Relaxed surfaces of ZrGa31O48 (Cm)

Miller indices refer to the conventional cell with roughly a = 12.0 Å, b = 12.0 Å, c = 11.9 Å, beta = 90.1°. A slab's termination, or an adsorbate's site, needn't be the most stable one. Unless it was free, the lattice is the bulk crystal's, which may come from another functional.

A (001) slab (31 Ga, 48 O and 1 Zr atoms), relaxed in r2SCAN with the first 32 atoms held:
80
Lattice="8.4657 0 0 -0.0051 8.4657 0 0 0 25.0342" pbc="T T F"
Ga 2.121 2.122 10.636
Ga 6.333 6.337 10.601
Ga 4.244 0.014 10.711
Ga 0.011 4.244 10.711
Ga 7.394 1.135 11.34
Ga 1.13 7.395 11.34
Ga 5.322 3.143 11.371
Ga 3.14 5.324 11.371
O 5.441 1.19 11.519
O 7.277 3.065 11.505
O 1.186 5.441 11.519
O 3.06 7.279 11.505
O 7.515 7.519 11.52
O 0.946 0.947 11.573
O 3.285 3.287 11.57
O 5.185 5.189 11.589
O 7.514 1.017 13.441
O 5.161 3.271 13.447
O 3.268 5.163 13.447
O 1.012 7.515 13.441
O 3.036 1.193 13.483
O 1.191 3.037 13.483
O 7.256 5.322 13.514
O 5.318 7.259 13.514
Ga 1.106 1.106 13.625
Ga 3.135 3.137 13.608
Ga 5.249 5.252 13.635
Zr 7.345 7.349 13.678
Ga 4.166 0.022 14.334
Ga 0.02 4.166 14.334
Ga 6.32 2.141 14.393
Ga 2.137 6.321 14.393
O 5.148 0.921 7.505
O 1.218 1.219 7.496
O 3.027 3.029 7.503
O 7.561 3.331 7.5
O 0.918 5.148 7.505
O 5.447 5.45 7.503
O 7.257 7.261 7.494
O 3.326 7.563 7.5
Ga 3.183 1.062 7.742
Ga 1.061 3.184 7.742
Ga 7.416 5.293 7.733
Ga 5.289 7.42 7.733
Ga 0.007 0.007 8.29
Ga 6.352 2.13 8.325
Ga 4.236 4.238 8.303
Ga 2.126 6.353 8.325
O 7.427 1.062 9.401
O 5.284 3.191 9.418
O 3.188 5.286 9.418
O 1.057 7.428 9.401
O 7.422 5.284 9.638
O 5.28 7.425 9.638
O 3.184 1.056 9.65
O 1.054 3.185 9.65
O 5.312 1.002 15.371
O 7.403 3.166 15.401
O 0.999 5.313 15.371
O 3.161 7.404 15.401
O 1.026 1.027 15.602
O 3.173 3.175 15.578
O 5.282 5.285 15.605
O 7.403 7.407 15.73
Ga 2.108 2.109 16.671
Ga 4.216 4.219 16.703
Ga 0.022 0.022 16.816
Ga 6.306 6.31 16.796
Ga 5.273 1.05 17.293
Ga 7.399 3.165 17.307
Ga 1.047 5.274 17.293
Ga 3.161 7.401 17.307
O 3.313 0.906 17.502
O 5.426 3.011 17.51
O 0.904 3.313 17.502
O 3.008 5.428 17.51
O 7.244 1.21 17.571
O 7.543 5.121 17.564
O 1.206 7.245 17.571
O 5.116 7.546 17.564

A (110) slab (62 Ga, 96 O and 2 Zr atoms), relaxed in r2SCAN with the first 76 atoms held:
160
Lattice="8.4657 0 0 -0.0177 11.8929 0 0 0 31.9425" pbc="T T F"
O 3.275 4.998 12.691
O 5.162 6.88 12.697
O 0.928 10.954 12.689
O 7.514 0.928 12.762
O 5.298 2.887 12.757
O 1.023 3.063 12.772
Ga 5.303 4.847 12.838
Ga 3.129 7.051 12.837
O 7.411 8.806 12.794
O 3.168 8.993 12.792
O 3.036 0.97 12.939
Ga 1.106 1.112 12.852
O 7.258 5 12.94
O 1.174 6.894 12.929
Ga 7.376 10.72 12.877
O 5.423 10.899 12.932
Ga 6.32 1.878 13.888
Ga 2.106 4.079 13.857
Ga 6.332 7.791 13.867
Ga 2.103 10.015 13.863
O 1.191 0.967 14.782
O 5.405 4.951 14.785
O 3.03 6.911 14.786
O 7.259 10.882 14.807
Ga 3.135 1.092 14.882
O 7.407 2.913 14.917
O 3.173 3.037 14.923
Ga 7.362 4.855 14.883
Ga 1.081 7.048 14.885
O 5.262 8.819 14.938
O 1.032 8.99 14.926
Ga 5.304 10.748 14.885
O 5.161 0.931 15.016
O 0.938 4.994 15.028
O 7.506 6.879 15.03
O 3.268 10.947 15.03
Ga 0.02 1.817 15.913
Ga 4.213 4.159 15.966
Ga 4.219 7.697 15.977
Ga -0.006 10.086 15.986
O 3.268 0.928 16.908
O 7.51 5.015 16.906
O 0.94 6.874 16.917
O 5.168 10.963 16.931
Ga 5.249 1.116 16.998
O 1.005 2.881 17.048
O 5.273 3.054 17.025
O 3.177 8.816 17.021
O 7.407 8.977 17.021
O 7.256 0.995 17.068
Ga 1.083 4.84 17.055
Ga 7.367 7.049 17.064
Ga 3.122 10.745 17.066
O 3.03 4.947 17.159
O 5.409 6.901 17.167
O 1.169 10.893 17.184
Ga 2.137 1.872 18.068
Ga 6.303 4.177 18.058
Ga 2.107 7.785 18.089
Ga 6.315 9.973 18.078
O 5.318 0.992 19.005
O 1.184 4.991 19.01
O 7.261 6.892 19.02
O 3.043 10.876 19.021
Zr 7.345 1.155 19.095
Ga 3.127 4.849 19.115
Ga 5.305 7.046 19.125
Ga 1.113 10.711 19.137
O 3.164 2.907 19.158
O 7.407 3.183 19.16
O 1.033 8.796 19.169
O 5.26 8.974 19.168
O 1.012 0.919 19.261
O 5.15 5.012 19.265
O 3.271 6.872 19.262
O 7.497 10.891 19.262
Ga 3.404 3.839 7.562
O 1.598 3.287 8.278
O 0.671 6.889 8.304
O 2.855 8.738 8.296
O 3.194 0.798 8.492
O 4.931 3.046 8.469
O 7.421 5.023 8.496
O 7.48 8.842 8.469
O 6.9 1.055 8.585
O 5.048 10.916 8.561
Ga 5.04 1.036 8.711
O 2.966 5.385 8.698
Ga 7.264 6.942 8.713
Ga 0.95 8.771 8.709
Ga 0.877 5.035 8.776
O 5.363 6.927 8.832
O 1.271 10.665 8.775
Ga 3.183 10.69 8.807
Ga 3.532 7.173 8.867
Ga 6.155 4.066 9.443
Ga 6.381 9.946 9.44
Ga 2.076 1.921 9.455
Zr 7.328 1.106 10.442
O 7.394 3.171 10.573
O 1.164 5.018 10.643
O 1.007 8.827 10.621
O 1.001 0.97 10.707
O 5.256 1.008 10.655
O 3.084 2.95 10.666
Ga 3.113 4.888 10.705
O 7.305 6.846 10.665
O 5.329 8.981 10.656
Ga 1.131 10.737 10.704
O 3.062 10.877 10.702
O 7.498 10.879 10.748
O 5.152 4.933 10.81
O 3.405 6.881 10.803
Ga 5.422 7.042 10.791
Ga 8.399 4.197 11.74
Ga 0.068 7.736 11.709
Ga 4.295 10.038 11.746
Ga 4.109 1.884 11.759
Ga 8.376 7.743 20.224
Ga 4.141 10.008 20.22
Ga 4.228 1.864 20.252
Ga 0.106 4.212 20.278
O 7.501 0.926 21.248
Ga 5.424 4.83 21.171
O 3.404 5 21.165
Ga 3.111 7.007 21.228
O 5.15 6.966 21.158
O 0.894 10.913 21.234
O 5.318 10.92 21.241
O 3.038 0.992 21.293
Ga 1.103 1.07 21.323
O 5.377 2.867 21.277
O 0.96 3.012 21.334
O 7.302 5.051 21.303
O 1.155 6.874 21.304
O 7.386 8.808 21.346
O 3.075 8.948 21.309
Ga 7.3 10.746 21.458
Ga 6.409 1.877 22.545
Ga 6.203 7.905 22.478
Ga 2.009 10.012 22.47
Ga 3.532 4.708 23.095
O 5.361 4.93 23.125
O 1.285 1.206 23.236
Ga 3.191 1.165 23.191
Ga 7.257 4.943 23.245
Ga 0.855 6.85 23.165
Ga 5.129 10.897 23.162
Ga 0.949 3.103 23.253
O 2.959 6.499 23.269
O 6.954 10.818 23.262
O 5.051 0.99 23.437
O 7.419 6.878 23.435
O 3.225 11.057 23.412
O 7.485 3.036 23.487
O 4.961 8.839 23.513
O 0.665 4.999 23.643
O 2.845 3.153 23.665
O 1.605 8.611 23.671
Ga 3.399 8.111 24.197

A (001) slab (31 Ga, 48 O and 1 Zr atoms), relaxed in r2SCAN with the first 32 atoms held:
80
Lattice="8.4657 0 0 -0.0051 8.4657 0 0 0 25.041" pbc="T T F"
Ga 2.123 2.125 10.653
Ga 4.23 4.233 10.736
Ga 6.321 6.325 10.757
Ga 0.039 0.039 10.85
Ga 5.321 1.104 11.418
Ga 7.38 3.149 11.43
Ga 1.101 5.321 11.418
Ga 3.145 7.382 11.43
O 5.423 3.051 11.526
O 3.048 5.425 11.526
O 3.293 0.958 11.569
O 7.275 1.206 11.572
O 0.956 3.294 11.569
O 7.528 5.172 11.593
O 1.202 7.276 11.572
O 5.168 7.531 11.593
O 5.18 0.96 13.452
O 1.192 1.193 13.466
O 3.048 3.049 13.485
O 7.524 3.293 13.454
O 0.957 5.181 13.452
O 5.427 5.43 13.48
O 7.279 7.283 13.473
O 3.289 7.526 13.454
Ga 3.147 1.1 13.623
Ga 1.099 3.148 13.623
Ga 7.385 5.327 13.627
Ga 5.322 7.388 13.627
Ga 0.006 0.006 14.269
Ga 4.236 4.239 14.274
Ga 6.35 2.129 14.365
Ga 2.125 6.351 14.365
O 7.572 1.011 7.48
O 3.04 1.232 7.495
O 1.23 3.04 7.495
O 5.133 3.318 7.496
O 3.315 5.135 7.496
O 7.246 5.359 7.476
O 5.354 7.25 7.476
O 1.007 7.573 7.48
Ga 3.183 3.185 7.747
Ga 1.115 1.115 7.77
Ga 5.24 5.243 7.768
Zr 7.416 7.42 7.755
Ga 4.198 0.03 8.346
Ga 0.027 4.198 8.346
Ga 6.329 2.169 8.374
Ga 2.165 6.331 8.374
O 5.329 1.019 9.423
O 7.423 3.189 9.449
O 1.016 5.33 9.423
O 3.184 7.424 9.449
O 3.186 3.188 9.644
O 1.042 1.043 9.665
O 5.296 5.299 9.661
O 7.418 7.422 9.736
O 7.422 1.055 15.338
O 5.286 3.196 15.347
O 3.193 5.288 15.347
O 1.05 7.422 15.338
O 3.186 1.057 15.579
O 1.055 3.187 15.579
O 7.42 5.291 15.58
O 5.287 7.423 15.58
Ga 4.238 0.007 16.683
Ga 2.122 2.123 16.66
Ga 0.005 4.238 16.683
Ga 6.351 6.355 16.661
Ga 7.417 1.061 17.239
Ga 5.292 3.186 17.246
Ga 3.182 5.294 17.246
Ga 1.056 7.418 17.239
O 0.916 0.917 17.485
O 5.45 1.218 17.483
O 7.26 3.028 17.485
O 3.327 3.329 17.489
O 5.147 5.151 17.491
O 1.215 5.451 17.483
O 3.024 7.262 17.485
O 7.558 7.563 17.484

A (110) slab (62 Ga, 96 O and 2 Zr atoms), relaxed in r2SCAN with the first 80 atoms held:
160
Lattice="8.4657 0 0 -0.0177 11.8929 0 0 0 32.0045" pbc="T T F"
Ga 4.166 1.823 11.822
Ga 0.021 4.28 11.825
Ga -0.012 7.699 11.797
Ga 4.227 10.093 11.808
O 3.275 4.998 12.744
O 5.162 6.88 12.75
O 0.928 10.954 12.742
O 7.514 0.928 12.815
O 5.298 2.887 12.81
O 1.023 3.063 12.825
O 7.411 8.806 12.847
O 3.168 8.993 12.845
Ga 1.106 1.112 12.905
Ga 5.303 4.847 12.891
Ga 3.129 7.051 12.89
Ga 7.376 10.72 12.93
O 3.036 0.97 12.992
O 7.258 5 12.993
O 1.174 6.894 12.982
O 5.423 10.899 12.985
Ga 6.32 1.878 13.941
Ga 2.106 4.079 13.91
Ga 6.332 7.791 13.92
Ga 2.103 10.015 13.916
O 1.191 0.967 14.835
O 5.405 4.951 14.838
O 3.03 6.911 14.839
Ga 3.135 1.092 14.935
Ga 7.362 4.855 14.936
Ga 1.081 7.048 14.938
Ga 5.304 10.748 14.938
O 7.259 10.882 14.86
O 7.407 2.913 14.97
O 3.173 3.037 14.976
O 5.262 8.819 14.991
O 1.032 8.99 14.979
O 5.161 0.931 15.069
O 0.938 4.994 15.081
O 7.506 6.879 15.083
O 3.268 10.947 15.083
Ga 0.02 1.817 15.966
Ga 4.213 4.159 16.019
Ga 4.219 7.697 16.03
Ga -0.006 10.086 16.039
O 3.268 0.928 16.961
O 7.51 5.015 16.959
O 0.94 6.874 16.97
O 5.168 10.963 16.984
O 7.256 0.995 17.121
Ga 5.249 1.116 17.051
O 1.005 2.881 17.101
O 5.273 3.054 17.078
Ga 1.083 4.84 17.108
Ga 7.367 7.049 17.117
O 3.177 8.816 17.074
O 7.407 8.977 17.074
Ga 3.122 10.745 17.119
O 3.03 4.947 17.212
O 5.409 6.901 17.22
O 1.169 10.893 17.237
Ga 2.137 1.872 18.121
Ga 6.303 4.177 18.111
Ga 2.107 7.785 18.142
Ga 6.315 9.973 18.131
O 5.318 0.992 19.058
Zr 7.345 1.155 19.148
O 1.184 4.991 19.063
O 7.261 6.892 19.073
O 3.043 10.876 19.074
O 3.164 2.907 19.211
O 7.407 3.183 19.213
Ga 3.127 4.849 19.168
Ga 5.305 7.046 19.178
O 1.033 8.796 19.222
O 5.26 8.974 19.221
Ga 1.113 10.711 19.19
O 1.012 0.919 19.314
O 5.15 5.012 19.318
O 3.271 6.872 19.315
O 7.497 10.891 19.315
Ga 7.608 2.025 7.397
O 7.027 9.028 8.327
O 4.791 10.908 8.351
O 3.224 1.008 8.529
O 5.937 2.596 8.493
O 7.45 5.153 8.546
O 3.177 8.976 8.539
O 7.073 0.366 8.559
O 0.835 6.95 8.597
O 2.447 4.263 8.737
Ga 5.096 0.85 8.846
O 5.445 7.138 8.789
Ga 7.364 7.154 8.827
Ga 5.092 9.041 8.774
Ga 2.958 10.924 8.774
O 0.364 2.375 8.877
Ga 0.81 5.076 8.882
Ga 7.745 10.56 8.909
O 1.095 10.873 8.886
Ga 2.187 2.371 9.22
Ga 6.253 4.104 9.524
Ga 2.137 7.895 9.568
Zr 7.575 1.291 10.451
Ga 3.077 4.808 10.643
O 5.404 0.986 10.71
O 5.081 4.99 10.72
O 7.232 6.898 10.72
Ga 5.264 7.036 10.706
O 5.148 8.962 10.689
O 3.043 10.96 10.717
O 3.145 2.906 10.756
O 1.145 5.16 10.757
O 3.234 6.831 10.764
O 1.048 8.812 10.76
O 7.648 10.943 10.814
O 7.3 3.282 10.853
Ga 1.165 10.801 10.855
O 1.027 0.974 10.998
Ga 4.246 1.882 20.315
Ga 0.096 4.198 20.295
Ga 8.361 7.751 20.294
Ga 4.149 10.018 20.274
O 3.251 4.951 21.214
Ga 3.028 7.021 21.237
O 0.945 10.906 21.21
O 7.628 0.926 21.275
Ga 1.207 1.085 21.257
O 1.091 3.029 21.332
Ga 5.353 4.903 21.29
O 5.054 6.868 21.25
Ga 7.331 10.784 21.313
O 5.375 10.885 21.345
O 3.09 0.95 21.39
O 5.239 2.98 21.416
O 7.31 4.976 21.374
O 1.124 6.875 21.376
O 7.466 8.893 21.446
O 3.104 8.961 21.355
Ga 2.243 3.958 22.489
Ga 1.963 9.899 22.494
O 1.118 0.994 23.224
Ga 7.714 1.104 23.23
Ga 7.523 4.911 23.242
O 3.102 6.931 23.22
Ga 4.968 7.057 23.201
Ga 5.149 10.86 23.217
Ga 3.043 0.914 23.326
Ga 5.203 2.691 23.281
O 5.566 5.192 23.299
Ga 1.189 6.849 23.311
Ga 7.484 8.601 23.304
O 7.106 11.144 23.296
O 3.331 2.878 23.538
O 0.989 4.919 23.469
O 3.22 10.878 23.463
O 0.889 8.821 23.55
O 4.925 0.858 23.71
O 7.031 2.822 23.671
O 5.655 8.767 23.672
O 7.782 6.789 23.75
